Relaxed structures: amorphous SiO2/HfO2 with an oxide layer of 75% Mo and 25% Ac

Each slab has the added oxide between SiO2 below and HfO2 above. Learned potentials melted, quenched and relaxed it. DFT then relaxed only its middle, for up to 12 steps.

A slab (Ac2Hf24Mo6O117Si24), relaxed in r2SCAN:
173
Lattice="10.5 0 0 0 10.5 0 0 0 31" pbc="T T F"
O 3.696 0.195 5.44
O 1.957 2.213 5.478
O 0.95 10.071 5.527
O 6.264 9.827 5.641
O 7.103 7.134 5.814
O 8.821 9.131 5.823
Si 2.177 0.62 5.9
O 6.562 4.452 5.908
O 9.173 5.46 5.904
O 1.336 4.87 5.994
O 0.394 7.495 6.155
Si 5.102 0.3 6.297
Si 2.313 3.588 6.344
O 3.919 3.954 6.253
Si 7.304 8.705 6.268
Si 10.387 9.056 6.311
O 5.554 1.892 6.417
Si 7.601 5.665 6.351
Si 0.138 5.901 6.505
Si 5.445 3.518 6.711
O 2.238 0.575 7.509
O 4.855 10.169 7.781
O 2.057 3.175 7.892
O 6.982 8.707 7.882
O 10.259 9.547 7.854
O 7.612 5.646 7.973
O 0.058 5.784 8.119
O 5.776 3.847 8.301
Si 1.889 1.726 8.576
Si 5.565 8.991 8.647
O 4.657 7.613 8.686
O 0.335 1.472 8.973
O 2.165 6.91 9.026
Si 6.919 4.729 9.105
Si 10.296 10.442 9.182
Si 0.944 5.909 9.431
O 2.979 1.475 9.719
Si 3.612 6.953 9.739
O 8.838 0.162 9.927
O 8.081 3.906 9.898
O 1.508 4.447 9.928
O 6.351 5.782 10.215
O 5.776 9.463 10.167
O 3.811 5.444 10.348
O 0.792 9.777 10.29
O 0.187 6.49 10.745
Si 2.7 4.484 11.054
O 3.588 7.871 11.085
Si 3.249 1.556 11.303
Si 8.577 0.611 11.485
Si 8.392 3.766 11.509
O 3.403 3.14 11.579
O 4.62 0.783 11.693
Si 5.68 10.06 11.656
O 8.462 2.188 11.752
Si 6.629 5.93 11.821
Si 0.874 10.239 11.856
O 1.942 0.952 12.035
O 9.74 4.488 12.092
O 7.199 10.453 12.083
Si 0.341 5.683 12.168
O 9.876 0.135 12.323
O 7.122 4.434 12.271
O 1.875 5.104 12.302
O 7.649 7.059 12.268
Si 4.23 7.601 12.545
O 5.225 6.321 12.624
O 5.2 8.934 12.781
O 1.398 9.049 12.758
O 0.368 6.734 13.41
O 3.087 7.387 13.657
Si 1.51 7.844 13.795
Ac 7.364 7.854 14.454
O 9.462 8.975 14.786
O 8.48 5.497 14.86
O 1.399 8.313 15.335
O 2.315 2.15 15.505
O 6.694 3.494 15.572
O 9.502 2.856 15.91
Mo 8.218 4.121 15.93
O 2.115 4.923 16.08
O 4.996 1.367 16.305
O 4.789 7.426 16.43
Mo 10.224 8.908 16.406
O 6.491 9.564 16.429
O 10.17 0.405 16.529
Mo 2.218 3.292 16.741
O 7.258 6.754 16.809
O 10.4 6.91 16.848
Mo 5.404 0.109 17.331
Ac 2.405 7.079 17.307
O 8.764 8.715 17.369
O 7.978 1.657 17.75
Mo 9.675 1.664 17.696
O 8.329 4.615 17.718
O 3.952 9.611 17.7
O 3.666 3.228 17.759
Mo 5.748 6.903 17.798
O 1 9.142 17.777
O 0.711 3.009 17.883
Hf 8.929 6.714 18.139
O 4.792 5.496 18.197
O 10.055 0.53 19.128
O 5.629 0.47 19.204
O 5.538 8.058 19.236
O 7.096 6.219 19.3
O 2.333 5.37 19.418
O 9.657 5.446 19.634
O 9.738 7.962 19.599
O 2.47 0.103 19.742
O 9.445 2.909 19.673
O 6.051 3.269 19.688
Hf 4.112 4.037 19.745
O 2.54 8.069 19.672
O 2.431 2.883 19.9
Hf 7.834 4.226 19.95
Hf 0.79 9.395 19.889
Hf 4.153 9.538 19.944
Hf 0.764 4.097 20.053
O 4.445 5.682 20.952
O 7.719 0.479 21.071
Hf 6.071 1.604 21.094
Hf 9.411 1.447 21.188
Hf 2.595 6.694 21.156
Hf 6.234 6.95 21.159
Hf 2.478 1.455 21.266
Hf 9.568 6.809 21.269
O 0.627 0.317 21.409
O 4.358 0.418 21.418
O 7.797 5.54 21.501
O 0.853 5.583 21.479
O 4.279 2.942 21.581
O 7.787 2.936 21.628
O 0.816 8.139 21.618
O 7.809 8.088 21.639
O 4.359 8.184 21.585
O 0.698 2.875 21.67
O 2.54 1.759 23.294
O 6.044 1.759 23.294
O 9.543 1.758 23.295
O 2.547 7.01 23.294
O 6.049 7.009 23.291
O 9.544 7.008 23.293
O 2.548 4.286 23.494
O 6.05 4.287 23.491
O 9.547 4.287 23.492
O 2.547 9.538 23.488
O 6.046 9.537 23.486
O 9.547 9.536 23.488
Hf 0.796 3.175 23.78
Hf 4.3 3.176 23.779
Hf 7.797 3.174 23.78
Hf 0.797 8.425 23.775
Hf 4.296 8.425 23.774
Hf 7.797 8.425 23.773
Hf 2.546 0.512 24.879
Hf 6.045 0.509 24.878
Hf 9.545 0.511 24.878
Hf 2.548 5.76 24.88
Hf 6.05 5.764 24.878
Hf 9.547 5.76 24.88
O 0.798 7.056 25.249
O 4.3 7.057 25.248
O 0.794 1.806 25.252
O 4.294 1.807 25.25
O 7.795 1.807 25.255
O 0.797 4.614 25.308
O 4.301 4.617 25.305
O 7.798 4.617 25.305
O 7.797 7.06 25.251
O 0.796 9.865 25.301
O 4.297 9.865 25.301
O 7.794 9.866 25.298

A slab (Ac2Hf24Mo6O117Si24), relaxed in r2SCAN:
173
Lattice="10.5 0 0 0 10.5 0 0 0 31" pbc="T T F"
O 8.274 3.358 5.392
O 6.327 1.685 5.473
O 5.627 4.313 5.707
O 10.084 5.055 5.801
O 4.597 10.316 5.833
O 1.891 0.118 5.932
Si 6.782 3.162 5.964
O 0.167 2.249 6.106
Si 9.652 3.538 6.248
O 9.786 10.264 6.233
O 1.067 7.062 6.254
O 9.02 7.674 6.273
O 7.184 9.766 6.335
Si 5.993 0.391 6.401
O 3.303 5.57 6.548
O 3.271 8.268 6.473
Si 0.534 0.724 6.636
Si 10.114 6.482 6.611
Si 3.222 9.884 6.553
Si 8.67 9.215 6.764
Si 4.653 4.762 6.973
Si 2.508 6.942 6.965
O 6.888 3.154 7.592
O 4.352 3.371 7.809
O 9.363 3.619 7.831
O 5.704 0.952 7.925
O 5.41 5.811 7.939
O 3.261 10.345 8.105
O 9.987 6.098 8.203
O 0.81 0.624 8.265
Si 5.638 2.513 8.398
O 8.748 9.251 8.385
O 2.224 7.022 8.558
Si 9.175 4.836 8.87
O 6.569 7.898 8.883
O 7.698 5.417 9.134
Si 6.348 6.304 9.139
Si 2.168 0.381 9.155
Si 7.689 8.846 9.59
O 5.821 2.694 9.97
Si 2.007 7.879 9.954
O 2.01 9.499 9.973
O 2.735 1.533 10.079
O 10.02 4.312 10.149
O 6.942 10.102 10.328
O 5.555 5.979 10.49
O 8.273 7.929 10.818
O 3.161 7.235 10.901
O 0.688 7.768 10.964
O 1.933 5.02 11.205
Si 0.571 4.164 11.354
Si 2.658 2.036 11.627
Si 5.629 2.757 11.577
O 1.182 2.703 11.689
O 4.026 2.87 11.849
Si 6.398 10.324 11.861
Si 2.723 6.163 12.041
Si 5.638 5.659 12.064
O 4.844 9.905 12.082
O 6.396 1.441 12.179
O 6.219 4.134 12.215
Si 7.86 7.805 12.407
Si 1.063 8.237 12.512
O 10.186 4.624 12.614
O 4.128 5.715 12.711
O 6.61 6.782 12.69
O 2.515 8.904 12.728
O 2.715 0.902 12.752
O 7.344 9.335 12.78
O 1.524 6.726 13.103
Si 3.556 10.053 13.077
O 9.102 7.104 13.178
O 0.025 9.273 13.183
Mo 9.922 5.604 14.142
O 3.981 9.976 14.629
O 8.607 4.689 14.754
O 10.22 1.512 14.887
Mo 10.301 10.228 14.86
O 0.744 4.891 15.075
O 3.352 7.393 15.465
O 2.874 2.114 15.624
O 8.902 9.739 15.627
O 9.911 7.026 15.658
O 1.131 9.769 15.855
O 5.864 8.57 15.957
Mo 4.212 8.788 16.136
Ac 9.722 3.214 16.637
O 5.326 4.984 17.093
O 8.133 5.537 17.211
Ac 2.726 5.812 17.25
O 3.554 10.368 17.249
Mo 2.909 1.589 17.278
Mo 9.845 6.913 17.435
O 0.269 5.276 17.565
O 1.232 2.302 17.868
O 0.821 7.805 17.933
O 4.126 7.846 17.87
O 4.19 2.626 17.979
O 7.576 3.143 17.993
O 8.457 7.924 17.95
Mo 6.744 4.844 18.059
O 6.597 6.258 19.306
O 2.605 6.563 19.646
O 2.719 1.335 19.746
O 9.63 1.369 19.69
O 9.717 6.568 19.668
O 6.156 1.375 19.806
O 9.688 3.831 19.78
O 2.66 3.889 19.794
O 6.088 3.928 19.777
O 6.163 8.904 19.845
Hf 4.288 7.961 19.901
O 2.609 9.107 19.857
O 9.711 9.079 19.926
Hf 0.919 2.548 20.038
Hf 7.999 7.88 20.014
Hf 4.416 2.515 20.136
Hf 7.936 2.488 20.087
Hf 0.918 7.861 20.127
O 4.55 6.387 21.212
Hf 9.666 0.012 21.312
Hf 2.686 5.228 21.265
Hf 9.706 5.209 21.261
Hf 6.226 5.26 21.34
Hf 6.165 10.425 21.291
Hf 2.671 10.491 21.334
O 0.917 1.144 21.508
O 0.932 6.376 21.535
O 7.928 6.4 21.482
O 4.42 1.113 21.607
O 7.916 1.097 21.566
O 7.899 3.83 21.698
O 0.93 3.852 21.72
O 4.392 9.103 21.717
O 7.912 9.106 21.737
O 4.442 3.869 21.75
O 0.942 9.117 21.787
O 2.675 4.995 23.42
O 6.177 5 23.421
O 9.668 5 23.422
O 2.675 10.244 23.415
O 6.176 10.248 23.417
O 9.667 10.249 23.416
O 2.679 2.469 23.611
O 6.18 2.471 23.616
O 9.678 2.473 23.614
O 2.678 7.718 23.613
O 6.178 7.721 23.617
O 9.677 7.721 23.615
Hf 0.928 3.584 23.903
Hf 4.428 3.585 23.902
Hf 7.928 3.589 23.905
Hf 0.928 8.833 23.898
Hf 4.43 8.834 23.9
Hf 7.927 8.838 23.902
Hf 2.678 0.997 24.998
Hf 6.179 0.998 25.002
Hf 9.677 0.999 25.001
Hf 2.678 6.248 25.003
Hf 6.179 6.249 25.006
Hf 9.676 6.25 25.006
O 0.929 2.144 25.427
O 4.428 2.144 25.428
O 7.929 2.146 25.429
O 0.927 4.954 25.374
O 4.428 4.953 25.376
O 7.926 4.956 25.384
O 0.929 7.396 25.428
O 4.427 7.396 25.43
O 7.929 7.397 25.431
O 0.925 10.203 25.368
O 4.427 10.203 25.371
O 7.926 10.205 25.378

A slab (Ac2Hf24Mo6O117Si24), relaxed in r2SCAN:
173
Lattice="10.5 0 0 0 10.5 0 0 0 31" pbc="T T F"
O 10.432 10.447 5.243
O 2.629 0.649 5.343
O 0.204 5.222 5.341
O 7.85 9.579 5.366
O 0.784 2.546 5.521
O 2.8 4.302 5.46
O 8.093 5.905 5.532
O 5.471 4.987 5.572
O 6.049 7.687 5.725
O 9.876 7.841 5.694
O 5.212 10.276 5.74
Si 1.084 0.961 5.824
Si 1.238 4.073 5.922
Si 9.383 9.387 5.936
Si 6.55 6.152 6.039
Si 9.622 6.257 6.041
O 4.524 2.376 6.056
Si 6.425 9.243 6.124
Si 4.026 0.804 6.212
Si 4.257 4.004 6.155
O 1.032 0.646 7.412
O 1.184 4.244 7.534
O 9.28 9.691 7.541
O 6.723 6.075 7.633
O 3.598 0.367 7.745
O 4.113 4.438 7.713
O 9.85 6.064 7.66
O 6.734 9.429 7.726
Si 2.177 0.593 8.534
Si 8.024 10.09 8.489
O 7.815 1.216 8.58
Si 0.467 5.274 8.554
O 5.628 2.714 8.859
Si 4.641 3.963 9.165
Si 6.538 6.249 9.253
O 2.028 9.671 9.313
O 1.656 6.027 9.384
O 2.033 1.765 9.604
Si 6.927 2.115 9.611
O 10.143 4.378 9.571
O 5.547 5.11 9.804
O 5.851 7.591 9.872
O 7.95 9.438 9.94
O 7.981 5.963 9.993
O 7.837 3.352 10.056
O 3.479 3.724 10.279
Si 8.762 4.59 10.344
O 10.298 9.863 10.632
Si 1.298 9.375 10.713
Si 2.603 2.514 10.923
Si 2.072 6.508 10.905
O 6.468 1.396 10.977
O 1.221 7.84 11.106
O 3.649 6.881 11.184
Si 4.997 7.852 11.245
Si 8.858 9.595 11.263
O 4.528 9.415 11.365
O 3.661 1.564 11.735
O 1.302 2.993 11.796
O 9.356 4.5 11.866
O 2.06 10.139 11.891
O 1.397 5.514 12
O 8.59 0.43 12.086
O 8.571 8.275 12.142
Si 3.614 10.493 12.182
Si 7.199 1.185 12.43
Si 0.449 4.261 12.387
O 6.012 7.574 12.522
O 7.694 2.564 13.148
Si 7.501 7.665 13.194
O 6.355 0.37 13.479
O 6.084 4.644 13.497
O 3.179 4.406 13.795
O 8.065 6.248 13.76
O 3.683 10.255 13.787
O 10.454 4.215 13.944
Hf 8.217 4.246 13.976
O 0.816 9.752 14.382
Mo 4.741 4.114 14.51
O 2.575 7.565 14.537
O 7.739 8.47 14.64
O 4.905 2.431 14.837
Mo 2.397 9.292 14.754
O 10.424 7.134 14.882
O 9.457 1.462 15.361
O 1.692 2.569 15.588
Ac 1.591 5.332 15.638
Ac 6.938 1.187 15.686
Mo 8.954 7.447 15.733
O 7.543 3.703 15.755
O 4.506 5.023 16.101
O 5.439 9.399 16.052
Mo 0.208 2.15 16.386
O 8.751 5.884 16.536
O 2.599 9.669 16.49
O 10.166 3.767 16.938
O 9.538 8.529 17.023
O 7.22 7.699 17.267
O 2.632 6.755 17.418
O 4.558 2.178 17.637
Mo 5.967 8.948 17.623
O 0.514 1.097 17.788
Hf 8.057 4.11 17.793
Hf 4.279 5.503 18.045
O 7.077 10.296 18.036
O 7.873 2.24 18.115
Hf 2.881 8.568 18.196
O 4.826 7.492 18.298
O 2.659 4.403 18.479
O 4.419 10.005 18.533
O 6.207 4.674 18.664
Hf 8.609 8.322 18.935
O 1.11 9.043 18.925
Mo 4.249 1.41 19.13
O 9.225 4.559 19.43
O 9.24 10.081 19.45
O 2.529 1.11 19.587
O 6.723 8.331 19.703
Hf 0.582 0.496 19.752
Hf 7.779 0.984 19.99
O 5.742 1.186 19.997
O 9.802 7.305 20.005
O 4.305 5.651 20.209
O 3.172 8.088 20.199
O 9.668 1.792 20.396
O 4.189 3.091 20.412
Hf 2.559 4.38 20.427
Hf 5.165 7.504 20.614
Hf 1.069 7.931 20.675
Hf 5.903 4.23 20.808
O 7.492 2.994 20.961
O 1.21 3.104 21.149
Hf 9.499 3.645 21.068
O 1.598 6.035 21.146
O 6.623 6.104 21.33
O 1.097 9.824 21.333
O 7.334 10.282 21.449
O 5.204 8.093 22.566
O 5.27 4.564 22.803
O 10.411 4.585 22.767
O 0.098 7.862 22.851
O 0.113 1.07 22.986
O 5.367 1.065 23.013
O 2.632 4.568 23.015
O 2.555 8.03 22.956
O 2.572 0.912 23.101
Hf 1.732 2.776 23.243
Hf 6.559 9.725 23.249
O 7.827 4.269 23.305
Hf 1.525 6.231 23.261
Hf 1.444 9.727 23.326
Hf 6.768 6.095 23.432
O 7.803 8.121 23.476
O 7.878 0.637 23.901
Hf 6.679 2.574 24.391
Hf 4.042 8.003 24.37
Hf 9.406 4.454 24.489
Hf 4.162 4.704 24.524
Hf 9.464 7.796 24.527
Hf 4.094 0.817 24.623
Hf 9.639 1.117 24.622
O 3.318 2.781 24.693
O 0.402 2.78 24.768
O 0.212 6.207 24.831
O 5.391 6.533 24.806
O 5.337 9.54 24.819
O 8.272 6.147 24.95
O 2.899 6.321 24.86
O 2.788 9.664 24.932
O 10.31 9.691 24.975
O 8.489 2.726 25.331
O 5.85 4.06 25.31
O 5.62 1.507 25.631

A slab (Ac2Hf24Mo6O117Si24), relaxed in r2SCAN:
173
Lattice="10.5 0 0 0 10.5 0 0 0 31" pbc="T T F"
O 8.019 7.15 5.396
O 6.321 9.27 5.501
O 5.318 6.712 5.648
O 4.869 4.063 5.789
O 8.17 0.663 5.851
O 5.598 1.404 6.023
O 0.346 6.641 6.043
Si 6.573 7.713 5.974
O 3.066 2.214 6.201
Si 6.651 0.181 6.288
O 2.818 5.676 6.294
O 0.367 1.914 6.439
Si 4.449 5.534 6.388
Si 9.285 6.987 6.434
Si 4.62 2.615 6.521
O 8.524 3.012 6.62
Si 9.27 1.555 6.716
O 1.88 10.378 6.766
Si 1.857 1.486 6.998
Si 1.638 6.504 7.045
O 9.398 8.479 7.087
O 8.886 5.684 7.317
O 2.342 7.92 7.365
O 6.735 7.722 7.594
Si 8.494 4.187 7.733
O 6.513 10.289 7.886
O 9.37 0.597 8.04
O 4.791 5.529 7.984
Si 1.972 9.331 8
O 4.869 2.918 8.122
Si 9.541 9.507 8.343
O 7.057 4.287 8.433
O 1.124 5.967 8.511
O 2.27 1.735 8.586
Si 6.81 8.898 8.704
O 9.59 3.572 8.761
Si 5.484 4.293 8.778
O 0.569 9.319 8.836
O 3.149 9.835 8.992
O 8.319 9.052 9.327
Si 3.087 0.812 9.679
O 5.702 8.585 9.79
Si 1.175 5.463 10.058
O 4.563 0.979 10.349
O 1.961 4.025 10.303
O 5.25 4.597 10.346
Si 9.504 3.739 10.396
O 10.167 5.21 10.622
O 2.111 1.234 10.899
O 1.843 6.592 10.978
O 10.426 2.607 11.098
O 8.06 3.601 11.068
Si 1.531 2.726 11.208
Si 5.366 8.346 11.339
O 3.779 8.18 11.598
O 6.046 6.898 11.714
Si 5.381 5.389 11.781
O 10.449 9.115 11.829
Si 5.198 0.772 11.85
O 6.398 1.818 12.018
Si 2.898 6.934 12.14
O 5.763 9.749 12.069
Si 7.238 3.141 12.398
O 3.886 5.658 12.372
O 2.036 2.882 12.744
O 6.241 4.395 12.722
O 4.07 1.082 12.972
O 1.557 0.317 13.338
O 8.95 0.29 13.308
Mo 10.436 9.911 13.303
Si 2.617 1.552 13.489
O 2.171 7.398 13.499
O 8.207 2.817 13.646
O 0.019 8.526 14.576
Si 1.378 7.651 14.889
O 2.701 1.952 15.043
Mo 8.898 1.859 15.16
O 10.38 0.876 15.4
O 1 6.162 15.495
O 3.819 5.886 15.937
O 7.71 7.275 15.896
O 7.651 0.874 16.023
O 2.164 8.473 16.022
O 9.179 3.191 16.122
O 4.278 0.181 16.498
Mo 3.514 1.739 16.716
Mo 2.306 5.481 16.664
O 4.724 2.89 16.95
O 2.166 3.799 16.953
Ac 4.357 8.211 17.316
Mo 7.85 7.513 17.561
O 8.902 9.146 17.612
O 6.551 9.269 17.582
Ac 0.611 9.921 17.623
Mo 7.571 0.271 17.951
O 2.392 1.318 18.11
O 2.399 6.503 18.131
O 9.196 6.511 18.135
O 6.218 6.755 18.133
O 9.232 1.09 18.214
O 6.249 1.359 18.266
O 0.705 7.987 19.829
O 4.153 7.989 19.762
O 7.639 0.007 19.881
O 7.752 7.903 19.908
O 0.721 0.133 19.968
O 4.201 0.182 20.036
O 0.696 2.639 20.024
O 4.195 2.684 20.004
O 7.7 5.403 20.134
O 0.717 5.451 20.086
O 4.208 5.491 20.075
O 7.704 2.539 20.156
Hf 2.477 1.526 20.322
Hf 5.988 6.63 20.283
Hf 2.43 6.674 20.305
Hf 9.485 6.651 20.298
Hf 5.868 1.538 20.394
Hf 9.501 1.549 20.355
Hf 4.192 4.09 21.546
Hf 7.709 9.234 21.522
Hf 0.71 9.281 21.501
Hf 4.197 9.304 21.481
Hf 7.704 4.028 21.583
Hf 0.712 4.058 21.554
O 9.475 8.148 21.742
O 2.461 8.164 21.708
O 5.931 8.15 21.667
O 2.46 2.938 21.799
O 5.906 2.941 21.849
O 9.487 2.939 21.846
O 2.43 0.2 21.947
O 9.413 0.188 21.906
O 5.999 0.18 21.955
O 5.944 5.445 22
O 9.468 5.448 21.994
O 2.455 5.463 21.988
O 0.702 4.297 23.659
O 4.198 4.298 23.661
O 7.707 4.3 23.661
O 0.697 9.548 23.653
O 4.207 9.549 23.654
O 7.702 9.55 23.654
O 0.706 1.576 23.842
O 4.201 1.577 23.847
O 7.703 1.576 23.847
O 4.202 6.824 23.849
O 7.701 6.825 23.849
O 0.703 6.822 23.851
Hf 2.452 0.458 24.132
Hf 5.952 0.459 24.135
Hf 9.454 0.457 24.134
Hf 2.452 5.705 24.144
Hf 5.951 5.708 24.141
Hf 9.452 5.706 24.144
Hf 0.705 3.041 25.24
Hf 4.201 3.041 25.242
Hf 7.705 3.041 25.24
Hf 0.702 8.292 25.238
Hf 4.203 8.293 25.238
Hf 7.702 8.296 25.238
O 2.448 4.332 25.617
O 5.952 4.335 25.612
O 9.457 4.334 25.618
O 2.45 9.582 25.6
O 5.954 9.588 25.61
O 9.451 9.586 25.609
O 2.452 1.888 25.667
O 5.952 1.895 25.663
O 9.456 1.892 25.66
O 2.454 7.142 25.67
O 5.951 7.145 25.667
O 9.45 7.144 25.666

A slab (Ac2Hf24Mo6O117Si24), relaxed in r2SCAN:
173
Lattice="10.5 0 0 0 10.5 0 0 0 31" pbc="T T F"
O 5.676 0.878 5.345
O 5.989 3.707 5.477
O 4.788 8.552 5.561
O 7.83 5.786 5.752
O 5.156 6.067 6.107
Si 5.959 2.256 6.227
O -0.001 6.681 6.2
O 2.629 6.923 6.239
Si 5.198 10.013 6.164
Si 6.423 5.077 6.253
Si 4.192 7.309 6.467
O 2.158 2.069 6.621
O 1.403 4.589 6.616
Si 8.938 6.659 6.607
O 8.448 8.192 6.6
O 8.978 0.225 6.835
O 3.774 10.405 6.833
O 7.445 2.252 6.85
Si 1.363 6.176 6.939
O 10.113 2.678 7.143
O 6.44 9.789 7.185
O 4.737 2.256 7.327
Si 1.163 3.161 7.303
Si 3.377 1.341 7.417
Si 8.837 1.728 7.447
Si 8.029 9.513 7.393
O 6.666 4.734 7.847
O 8.926 6.031 8.118
O 4.245 7.67 8.064
O 1.363 6.406 8.567
O 6.693 7.176 8.688
Si 7.486 5.762 8.801
O 2.813 1.052 8.914
O 1.645 3.34 8.858
O 8.263 9.516 9.003
O 8.643 1.626 9.055
Si 5.213 7.354 9.305
Si 8.849 0.211 9.904
Si 2.27 2.259 9.892
Si 1.248 6.609 10.102
O 10.321 10.102 10.222
O 7.568 5.294 10.36
O 4.868 6.222 10.414
O 5.113 8.546 10.454
O 10.271 6.225 10.64
O 1.526 8.152 10.595
O 1.024 1.825 10.812
O 2.253 5.593 10.832
O 3.381 2.786 10.971
Si 0.5 9.164 11.348
O 8.148 0.358 11.353
Si 4.945 7.441 11.688
Si 7.336 5.56 11.947
Si 10.1 6.607 12.208
O 9.96 8.236 12.216
Si 0.933 1.311 12.338
O 6.405 6.842 12.318
Si 2.483 5.854 12.412
O 1.173 10.205 12.396
O 3.592 7.016 12.547
Si 3.314 2.974 12.598
O 6.644 4.316 12.693
O 8.78 5.812 12.69
Si 8.461 0.977 12.809
O 9.923 1.698 12.817
O 0.981 6.211 13.003
O 5.222 8.768 12.975
O 7.169 1.843 13.146
O 3.03 4.492 13.062
O 2.102 2.048 13.176
O 4.712 2.57 13.307
Si 6.227 3.063 13.599
O 8.585 10.345 13.988
Mo 6.11 8.162 14.392
O 7.918 7.647 14.472
O 5.303 6.818 15.126
O 6.404 3.308 15.213
O 8.704 2.054 15.258
O 2.286 8.018 15.542
O 6.013 9.462 15.548
Mo 9.402 0.098 15.679
O 9.765 8.841 15.833
O 0.531 0.724 15.932
O 7.914 5.376 15.911
Mo 8.598 3.595 16.146
Mo 8.85 7.145 16.055
O 10.356 6.395 16.157
O 3.174 5.395 16.338
O 3.352 0.566 16.35
O 10.236 3.924 16.437
Ac 5.815 1.161 16.787
Mo 2.675 7 16.831
O 8.32 0.233 17.025
Ac 5.563 5.153 17.125
Mo 2.045 0.727 17.489
O 8.055 7.608 17.563
O 4.635 2.996 17.726
O 7.764 3.123 17.682
O 4.214 7.515 17.746
O 1.265 2.3 17.867
O 1.285 9.747 18.043
O 1.498 6.934 18.19
O 3.148 0.925 19.064
O 6.224 1.518 19.402
O 6.257 6.728 19.411
O 9.56 1.621 19.547
O 6.205 9.319 19.492
O 9.552 9.359 19.547
O 6.132 4.085 19.578
O 9.617 4.128 19.585
O 9.624 6.873 19.581
Hf 4.458 2.728 19.713
Hf 0.714 2.854 19.746
O 2.632 3.812 19.667
Hf 4.619 8.059 19.716
Hf 0.749 8.157 19.654
Hf 7.931 7.985 19.813
O 2.746 8.821 19.829
Hf 7.894 2.773 19.87
O 4.228 6.456 20.879
Hf 9.658 0.194 21.035
O 1.098 1.268 20.965
O 1.128 6.531 20.973
Hf 2.741 10.491 21.023
Hf 6.184 0.173 21.052
Hf 2.637 5.202 21.13
Hf 6.158 5.42 21.063
Hf 9.689 5.494 21.056
O 4.383 1.26 21.218
O 7.877 1.328 21.347
O 7.885 6.572 21.328
O 0.845 4.032 21.544
O 4.46 4.005 21.528
O 7.884 4.051 21.503
O 4.551 9.235 21.514
O 0.844 9.302 21.483
O 7.896 9.281 21.499
O 2.667 5.176 23.179
O 6.165 5.179 23.178
O 9.658 5.18 23.179
O 2.666 10.427 23.18
O 6.166 10.43 23.18
O 9.659 10.431 23.181
O 2.671 2.651 23.371
O 6.171 2.653 23.376
O 9.67 2.655 23.377
O 2.672 7.901 23.372
O 6.172 7.904 23.377
O 9.669 7.905 23.377
Hf 0.921 3.767 23.663
Hf 4.421 3.768 23.663
Hf 7.919 3.77 23.666
Hf 0.921 9.017 23.664
Hf 4.422 9.018 23.665
Hf 7.92 9.021 23.668
Hf 2.671 1.181 24.763
Hf 6.171 1.183 24.766
Hf 9.67 1.184 24.766
Hf 2.671 6.431 24.762
Hf 6.171 6.431 24.765
Hf 9.67 6.434 24.765
O 0.917 5.138 25.131
O 4.42 5.137 25.135
O 7.916 5.14 25.138
O 0.917 10.388 25.133
O 4.421 10.388 25.136
O 7.916 10.391 25.14
O 0.923 2.329 25.19
O 4.419 2.33 25.19
O 7.922 2.333 25.192
O 0.923 7.579 25.189
O 4.42 7.579 25.191
O 7.922 7.582 25.192
